Relaxed structures: amorphous Si52Al31Zr17 oxynitride with 52% N

A learned potential made each cell by melting and quenching, and DFT then relaxed it at 0 K.

A cell of the glass, with its volume free (Al13N31O29Si21Zr7), relaxed in r2SCAN+rVV10:
101
Lattice="10.6096 0 0 0 10.6096 0 0 0 10.6096" pbc="T T T"
N 5.462 9.064 0.031
Zr 3.856 10.394 0.01
O 9.185 3.467 0.102
O 7.695 0.676 0.239
N 1.38 2.773 0.232
N 6.637 6.414 0.321
O 0.191 8.302 0.273
Si 5.196 7.414 0.356
Si 9.306 0.279 0.513
N 2.86 8.612 0.516
Al 3.641 5.343 0.625
Si 9.332 8.106 0.887
Si 10.529 3.014 1.014
Si 2.851 2.73 1.103
N 2.018 6.032 1.205
Zr 7.592 2.465 1.351
N 3.584 1.23 1.496
O 9.804 1.571 1.451
N 9.121 6.564 1.464
N 9.144 9.634 1.672
Si 7.542 6.09 1.769
Si 2.73 7.501 1.764
N 4.424 6.854 1.858
N 0.027 4.073 2.299
N 5.856 2.504 2.449
N 7.624 4.409 2.41
Si 1.458 4.976 2.418
N 2.766 3.802 2.518
Si 4.681 1.296 2.819
O 2.105 8.238 3.026
O 5.151 10.426 3.167
O 8.12 1.143 3.283
N 7.097 6.762 3.293
Si 8.798 10.184 3.306
Si 6.398 3.786 3.419
Al 5.301 6.827 3.547
Zr 9.524 5.422 3.56
O 5.055 4.702 3.875
N 1.155 5.778 3.895
Si 3.586 3.653 3.957
N 7.613 9.344 4.15
O 10.195 10.252 4.139
N 9.729 7.4 4.194
Al 0.942 7.69 4.178
N 4.019 2.031 4.254
Si 8.062 7.747 4.463
Al 5.853 9.797 4.648
O 6.884 3.231 4.919
Al 7.711 1.597 4.959
N 4.995 7.974 4.961
O 1.732 1.04 5.285
O 3.155 4.283 5.383
Al 0.165 0.386 5.58
Si 3.293 1.054 5.553
N 9.498 4.689 5.628
O 6.434 0.635 5.694
O 9.419 1.767 5.702
N 1.975 8.081 5.767
Zr 1.254 5.226 5.888
N 7.647 7.208 6.011
Si 3.654 8.519 5.967
N 4.095 10.204 6.064
Zr 5.154 3.642 6.41
Si 9.795 3.236 6.498
O 0.821 3.427 6.694
Al 5.977 7.276 6.677
O 3.932 1.963 6.771
Al 8.895 6.164 6.781
O 5.392 5.587 6.938
N 0.037 6.771 7.066
Si 0.898 8.351 7.11
N 0.334 9.974 7.172
Al 5.355 0.735 7.296
O 4.219 7.745 7.358
O 6.235 2.399 7.659
N 2.328 5.432 7.809
N 9.089 3.026 8.001
Al 4.032 6.025 8.111
O 1.368 1.675 8.276
O 4.233 3.934 8.254
O 6.785 10.543 8.254
Si 0.997 6.258 8.441
O 6.544 7.704 8.498
Si 0.581 0.315 8.613
N 8.386 5.755 8.572
N 1.508 7.854 8.69
Zr 2.079 3.438 8.824
Zr 7.898 1.636 8.866
O 4.534 1.069 9.148
Al 9.317 4.381 9.21
O 0.396 4.977 9.3
Al 5.046 2.825 9.428
Al 6.81 9.264 9.438
N 9.755 0.424 9.512
Si 7.547 6.809 9.487
O 1.734 10.245 9.646
O 4.268 6.424 9.884
O 8.299 8.279 10.081
Si 1.542 8.669 10.134
O 6.671 2.851 10.151
N 3.793 3.627 10.6

A cell of the glass, with its volume free (Al13N31O29Si21Zr7), relaxed in r2SCAN+rVV10:
101
Lattice="10.5453 0 0 0 10.5453 0 0 0 10.5453" pbc="T T T"
N 3.8 9.357 0.081
N 1.154 10.224 0.113
Zr 9.126 3.013 0.197
N 6.584 2.297 0.267
Zr 4.08 5.61 0.3
Al 5.552 8.736 0.336
N 0.809 2.983 0.401
N 5.814 6.953 0.419
O 9.336 8.727 0.361
N 3.439 1.523 0.928
Si 0.182 9.066 1.017
N 2.169 5.53 1.342
Al 6.533 0.896 1.443
Si 3.796 10.413 1.414
Si 8.63 5.586 1.477
Si 6.262 3.35 1.604
Si 1.06 4.26 1.582
O 7.989 10.544 1.582
Zr 1.186 1.267 1.681
O 4.756 4.018 1.795
N 7.641 4.227 1.781
O 0.86 7.88 1.831
O 9.641 1.848 1.92
N 5.469 9.967 1.929
N 9.992 4.658 1.961
Al 3.567 2.797 2.33
Si 1.947 6.826 2.378
O 10.433 10.095 2.373
O 8.07 6.718 2.51
O 3.418 7.519 2.622
O 2.637 10.374 2.611
Si 9.074 0.422 2.672
N 1.803 3.212 2.783
N 6.495 2.19 2.886
Zr 8.663 3.226 3.414
Si 6.139 9.44 3.551
O 3.981 1.723 3.701
O 7.689 8.88 3.678
O 1.551 6.502 3.908
Si 8.148 7.311 4.051
O 5.26 8.247 4.108
N 8.894 1.119 4.183
Si 5.56 1.738 4.273
Si 3.743 7.73 4.254
Al 2.704 0.259 4.403
O 5.934 0.172 4.513
Si 1.334 3.117 4.456
N 1.106 1.372 4.554
N 9.593 6.643 4.653
O 10.431 3.938 4.759
N 2.741 8.929 5.033
N 8.018 4.084 5.137
O 3.89 6.307 5.069
Si 10.184 0.714 5.236
Zr 0.789 7.709 5.341
O 7.167 6.977 5.364
N 2.429 3.818 5.482
Si 9.377 5.147 5.474
N 5.535 2.697 5.632
N 10.207 9.555 5.634
O 3.394 0.704 6.028
Si 2.857 5.403 5.99
Si 6.851 3.521 6.27
N 1.737 6.509 6.713
Zr 3.612 2.572 6.78
O 6.29 5.026 6.788
Si 7.396 6.295 6.831
Al 3.363 9.603 6.764
N 9.705 1.093 6.932
O 7.586 9.568 6.917
Si 9.151 9.862 6.957
N 8.996 5.725 7.086
O 3.828 4.738 7.178
O 4.812 8.996 7.384
N 7.374 2.745 7.712
Al 6.382 8.87 7.975
Si 8.891 2.132 8.111
Al 5.045 5.663 8.061
N 6.664 6.998 8.224
N 2.174 9.79 8.156
N 2.044 2.189 8.386
O 9.65 9.387 8.427
Zr 0.735 0.594 8.602
O 4.713 2.207 8.574
Al 1.974 6.614 8.553
Al 9.615 5.286 8.749
N 9.825 3.437 8.761
O 3.707 6.486 8.988
Al 6.192 2.971 9.136
O 0.831 5.373 9.053
Al 1.257 3.652 9.258
N 5.817 4.761 9.532
N 9.034 1.147 9.572
Al 3.397 2.269 9.744
Si 2.353 9.207 9.745
O 6.777 9.459 9.687
Si 6.824 6.159 9.847
O 1.601 7.785 9.785
Al 8.555 9.889 9.85
O 3.084 3.983 9.97
N 8.499 5.743 10.261

A cell of the glass, with its volume free (Al12N32O28Si22Zr7), relaxed in r2SCAN+rVV10:
101
Lattice="10.4771 0 0 0 10.4771 0 0 0 10.4771" pbc="T T T"
N 0.295 2.413 0.121
O 7.407 10.069 0.11
Zr 9.487 9.116 0.288
O 5.668 6.294 0.396
N 0.316 5.314 0.519
Zr 3.07 9.461 0.455
Si 3.909 2.778 0.594
O 0.863 10.182 0.629
N 5.666 3.171 0.926
Si 1.048 3.798 0.931
O 5.231 9.28 0.853
N 3.572 1.143 1.026
N 2.075 7.502 1.044
N 2.742 3.947 1.146
N 7.757 4.577 1.162
Si 0.375 1.131 1.302
Si 6.702 9.597 1.534
Al 9.449 5.058 1.745
N 7.668 8.224 1.806
O 9.35 0.642 1.94
Si 6.769 3.579 2.199
Zr 6.462 6.403 2.158
O 10.308 8.318 2.174
O 0.12 3.869 2.424
Si 2.826 0.953 2.51
Si 1.465 8.118 2.512
N 1.325 1.672 2.559
Zr 2.865 5.618 2.696
O 4.592 6.415 2.737
N 2.422 9.608 2.71
N 6.797 0.282 2.818
O 7.853 2.639 2.922
Si 8.288 1.1 3.14
O 8.855 6.055 3.097
Al 8.851 7.864 3.173
O 6.401 4.548 3.465
N 3.894 0.885 3.831
N 1.796 7.162 3.845
Si 5.54 0.331 4.03
N 5.035 9.156 4.059
Si 3.428 9.677 4.102
Zr 0.911 3.002 4.203
N 2.653 4.177 4.159
O 6.843 7.035 4.263
O 9.216 8.829 4.537
O 8.918 1.17 4.619
Zr 7.932 5.086 4.868
Si 5.63 7.886 5.029
O 0.968 1.11 5.136
N 9.791 4.025 5.257
Zr 0.382 9.534 5.26
O 4.338 7.06 5.423
O 2.525 9.275 5.412
N 5.988 0.968 5.534
Al 2.528 7.298 5.702
Si 2.872 4.352 5.834
Al 8.67 2.098 6.179
Al 5.768 2.683 6.177
N 7.413 3.54 6.237
O 4.375 3.838 6.338
N 6.475 8.722 6.297
N 1.623 3.39 6.519
O 2.467 5.746 6.487
O 0.691 7.645 6.494
O 7.506 6.209 6.662
Al 1.31 1.591 6.836
Si 6.515 10.369 6.777
Si 0.067 4.09 6.854
O 3.021 0.985 7.082
N 8.099 0.504 7.187
Si 7.405 7.744 7.328
N 0.595 10.26 7.255
O 2.987 8.102 7.435
N 8.971 8.39 7.542
Al 2.432 9.787 7.534
N 9.988 2.543 7.641
Al 7.987 4.747 7.663
N 9.823 5.426 7.721
Si 10.23 7.166 7.803
Si 9.458 10.035 7.803
O 5.522 2.365 7.87
Al 4.749 3.962 8.233
Al 4.224 1.186 8.441
N 4.52 5.761 8.414
N 5.776 10.428 8.432
Si 3.362 6.944 8.535
N 6.714 7.57 8.864
N 6.699 4.648 8.975
Al 7.425 0.74 9.149
O 2.04 6.24 9.13
O 3.034 10.355 9.158
Si 9.644 2.058 9.315
Si 5.903 6.15 9.298
N 9.427 0.287 9.355
O 3.823 2.798 9.399
N 10.427 7.702 9.534
Al 5.63 8.901 9.515
O 4.025 8.047 9.623
N 8.001 2.405 9.722
Si 7.066 3.667 10.309
Si 1.082 6.676 10.363

A cell of the glass, with its volume free (Al13N31O29Si21Zr7), relaxed in r2SCAN+rVV10:
101
Lattice="10.7226 0 0 0 10.7226 0 0 0 10.7226" pbc="T T T"
O 6.186 3.459 0.054
N 5.495 6.135 0.243
Zr 3.19 7.076 0.198
O 1.359 7.791 0.344
Si 0.221 9.104 0.327
O 1.289 3.073 0.414
O 8.164 6.716 0.407
O 9.435 10.142 0.453
N 2.932 5.127 0.631
Si 6.237 10.649 0.89
Zr 7.15 5.099 1.06
N 4.702 0.447 1.182
Al 3.401 9.899 1.162
O 3.69 2.784 1.274
N 6.606 8.95 1.296
Si 2.386 3.76 1.38
N 10.149 4.867 1.641
N 3.744 8.267 1.933
O 0.2 9.316 2.096
N 7.192 0.529 2.18
Si 3.871 1.454 2.214
Al 9.39 10.611 2.191
O 2.593 0.323 2.394
Al 5.52 7.692 2.449
Al 9.503 3.465 2.742
O 6.666 6.296 2.78
N 7.637 3.734 2.942
O 1.944 3.876 2.927
Si 7.055 9.621 2.883
Al 0.685 5.21 2.957
N 1.458 6.779 3.084
N 9.502 1.529 3.175
Si 2.852 7.657 3.241
Al 7.486 1.889 3.395
N 8.605 9.416 3.413
Al 0.444 8.21 3.544
O 4.171 6.746 3.73
N 3.969 1.995 3.816
O 5.901 8.916 3.752
Al 7.188 5.184 4.044
O 10.457 4.234 4.085
O 2.115 8.964 4.087
Al 2.387 0.04 4.226
Si 10.123 1.238 4.841
N 1.129 1.275 4.863
N 10.081 7.811 4.946
N 6.522 1.513 5.035
Zr 2.444 3.051 4.998
Si 8.894 9.08 5.026
Si 4.789 1.363 5.193
O 5.764 5.258 5.211
Si 4.28 6.039 5.214
O 3.979 10.535 5.205
O 3.145 4.918 5.323
N 8.33 5.413 5.607
N 9.175 2.432 5.667
Al 9.738 4.125 5.658
N 9.322 10.581 5.739
Si 9.128 6.906 6.036
N 7.872 8.109 6.097
Si 7.638 2.022 6.251
N 4.295 7.316 6.29
N 3.875 2.23 6.368
Al 4.32 9.234 6.453
O 0.494 4.337 6.574
Al 6.728 5.08 6.713
O 7.062 3.4 6.917
N 5.847 9.867 7.244
O 1.819 6.497 7.278
O 9.909 6.467 7.429
Si 9.106 0.06 7.455
Si 7.058 8.713 7.474
Si 0.573 5.572 7.64
Si 3.202 7.248 7.615
N 2.935 8.922 7.715
N 7.873 1.259 7.805
O 10.59 0.12 8.004
Si 3.641 2.057 8.055
O 8.398 9.492 8.221
Al 6.27 0.435 8.441
N 2.634 0.755 8.548
N 6.148 5.047 8.476
O 5.207 1.86 8.675
N 6.771 7.726 8.819
N 2.938 3.411 8.855
Si 0.952 0.765 9
O 0.394 2.281 9.021
N 3.961 6.553 8.993
Zr 7.261 3.304 9.064
Si 2.717 9.842 9.088
N 0.598 5.004 9.229
Si 5.69 6.533 9.277
Si 1.348 3.512 9.53
Zr 4.387 4.302 10.095
O 8.542 4.375 10.095
N 1.252 10.196 10.134
O 6.777 10.69 10.077
O 9.964 8.022 10.184
O 3.708 9.257 10.247
Zr 7.998 8.63 10.341
Zr 10.039 5.881 10.644

A cell of the glass, with its volume free (Al13N31O29Si21Zr7), relaxed in r2SCAN+rVV10:
101
Lattice="10.5908 0 0 0 10.5908 0 0 0 10.5908" pbc="T T T"
Si 7.913 2.507 0.022
O 6.096 7.606 0.083
Si 1.774 9.983 0.266
N 9.226 1.361 0.361
O 0.683 8.791 0.364
O 8.099 5.692 0.524
Si 0.317 2.142 0.567
O 4.071 1.51 0.688
N 3.292 9.428 0.838
Zr 9.629 9.851 0.922
N 1.036 0.638 1.105
Si 6.809 4.964 1.194
O 3.774 6.698 1.226
N 5.95 10.007 1.2
Si 4.416 0.086 1.314
N 6.983 3.207 1.301
Zr 2.083 5.053 1.569
N 0.69 3.393 1.706
O 3.773 4.048 2.081
N 8.249 8.805 2.088
Al 3.102 8.134 2.24
O 1.806 6.939 2.515
Si 7.07 9.921 2.51
O 7.463 0.929 2.68
N 6.177 5.464 2.664
Al 1.262 0.176 2.913
Si 7.084 2.493 2.942
O 4.37 0.402 2.961
O 10.29 9.983 2.96
Si 4.92 4.379 3.234
O 4.482 8.301 3.422
Al 9.443 8.49 3.401
O 2.226 9.383 3.433
Al 1.017 3.183 3.544
O 2.014 1.606 3.601
O 1.605 4.882 3.671
N 5.609 2.923 3.871
N 8.229 3.104 4.011
Si 1.351 6.471 4.064
Si 4.862 9.812 4.058
N 10.405 7.139 4.157
N 6.535 9.607 4.152
O 4.425 5.38 4.448
Zr 5.816 6.792 4.409
Al 3.702 1.618 4.474
O 8.722 8.65 5.065
Si 9.242 2.431 5.222
N 0.183 3.131 5.169
Al 7.001 3.76 5.265
N 9.338 0.745 5.436
N 2.271 7.064 5.363
Al 7.871 10.227 5.395
N 4.132 10.481 5.411
N 3.087 2.873 5.613
Zr 2.374 9.152 5.553
Si 10.113 7.872 5.672
N 7.01 5.644 5.87
O 5.001 7.516 6.139
N 0.447 9.233 6.145
Si 1.477 2.855 6.261
O 8.209 2.906 6.502
Si 10.435 0.182 6.662
O 6.778 0.378 6.655
O 5.838 3.262 6.809
N 9.722 6.705 6.838
N 1.182 1.238 6.957
Si 7.997 6.564 7.051
Zr 5.497 9.321 7.086
Al 3.807 3.448 7.171
Zr 3.161 6.581 7.18
Al 6.953 1.982 7.437
N 7.45 8.215 7.402
O 3.33 8.782 7.409
N 1.828 4.113 7.487
Al 6.213 4.929 7.483
O 4.482 5.065 7.733
N 9.463 10.352 8.041
O 1.54 7.13 8.216
Si 0.009 6.741 8.343
N 7.684 5.519 8.404
Si 8.617 8.895 8.491
Al 2.053 1.41 8.585
N 3.728 2.31 8.634
Si 1.173 4.105 9.071
N 5.248 9.645 9.073
N 7.123 1.856 9.243
O 9.623 7.78 9.152
Al 3.549 8.993 9.192
Al 8.504 0.645 9.286
N 10.483 5.336 9.302
O 3.927 7.178 9.29
O 2.22 10.322 9.303
N 0.91 2.494 9.603
Si 8.778 5.17 9.679
N 7.942 9.575 9.934
O 8.879 3.615 9.998
O 2.486 4.535 10.162
Zr 4.225 3.175 10.283
Si 6.322 9.203 10.315
O 5.496 5.106 10.581
Si 4.798 6.662 10.567

A cell of the glass, with its volume free (Al13N31O29Si21Zr7), relaxed in r2SCAN+rVV10:
101
Lattice="10.5115 0 0 0 10.5115 0 0 0 10.5115" pbc="T T T"
N 0.618 1.547 0.002
O 6.017 3.099 0.026
N 2.339 6.571 0.007
Si 8.367 9.417 0.134
O 10.475 6.994 0.423
O 7.806 7.854 0.372
O 7.041 10.227 0.494
Si 1.385 7.838 0.727
Si 0.639 0.079 0.849
N 3.767 9.639 0.908
N 8.618 3.505 0.981
Al 10.452 2.953 1.081
N 1.017 4.415 1.051
O 9.599 10.009 1.062
O 5.027 6.31 1.327
Al 6.734 7.011 1.451
Al 5.177 3.022 1.654
Zr 5.55 10.058 1.882
O 8.094 6.042 2.013
N 3.675 4.09 2.173
N 5.607 1.471 2.322
Si 7.984 4.367 2.301
Si 2.772 9.494 2.291
N 1.543 0.218 2.393
Si 1.956 4.15 2.425
N 1.709 8.11 2.363
N 6.287 4.263 2.611
Si 4.825 5.206 2.692
O 6.294 8.035 2.843
N 0.888 2.769 2.881
O 9.351 8.228 3.36
Si 1.836 1.49 3.543
O 8.059 2.041 3.471
O 3.869 9.622 3.476
O 1.755 5.252 3.617
Si 6.534 1.54 3.737
Al 8.923 6.417 3.687
O 3.382 1.805 3.81
N 8.849 4.499 3.767
Al 0.612 8.182 3.879
N 4.92 5.922 4.221
N 6.417 10.395 4.175
Si 5.962 7.315 4.333
Zr 9.795 2.606 4.492
Zr 8.316 9.6 4.531
O 7.402 6.576 4.676
N 9.641 0.469 4.906
Al 4.8 9.843 4.949
Zr 7.012 4.332 5.019
N 10.363 6.654 4.952
N 5.961 2.509 5.066
Si 1.179 5.539 5.118
N 1.323 1.544 5.311
Al 4.183 2.204 5.316
N 1.291 9.106 5.347
N 5.147 8.189 5.526
Si 0.532 0.067 5.826
N 0.575 4.101 5.824
Al 4.089 6.561 5.772
N 2.305 6.541 5.905
O 8.538 3.118 6.089
O 4.156 0.524 6.171
O 3.225 3.364 6.162
N 8.665 8.562 6.287
Si 1.693 2.919 6.391
Si 9.669 7.231 6.428
Si 1.922 8.055 6.636
O 6.516 4.375 6.987
O 7.341 0.112 7.267
Zr 7.001 2.114 7.262
O 8.95 6.036 7.289
O 4.936 6.442 7.274
O 0.36 0.036 7.433
O 0.398 7.753 7.516
Si 7.869 9.145 7.688
Zr 9.852 3.871 7.753
N 2.972 8.544 7.804
Si 4.249 0.685 7.864
Al 4.939 8.147 7.896
N 1.155 2.748 8.003
N 5.081 2.12 8.063
O 6.791 8.019 8.16
Al 5.883 5.391 8.253
Al 0.304 9.304 8.614
O 4.918 9.905 8.566
O 2.781 0.647 8.71
N 8.242 2.851 8.75
N 9.006 9.073 9.054
N 10.326 5.194 9.238
Si 1.849 1.944 9.354
Al 4.523 3.228 9.398
N 4.53 5.004 9.411
Zr 8.859 6.651 9.363
O 7.315 5.258 9.605
Al 3.337 9.313 9.57
O 4.592 7.717 9.704
O 3.062 2.687 10.14
Si 7.597 3.558 10.123
Si 4.027 6.306 10.279
N 1.299 9.302 10.269
Si 0.908 5.588 10.44
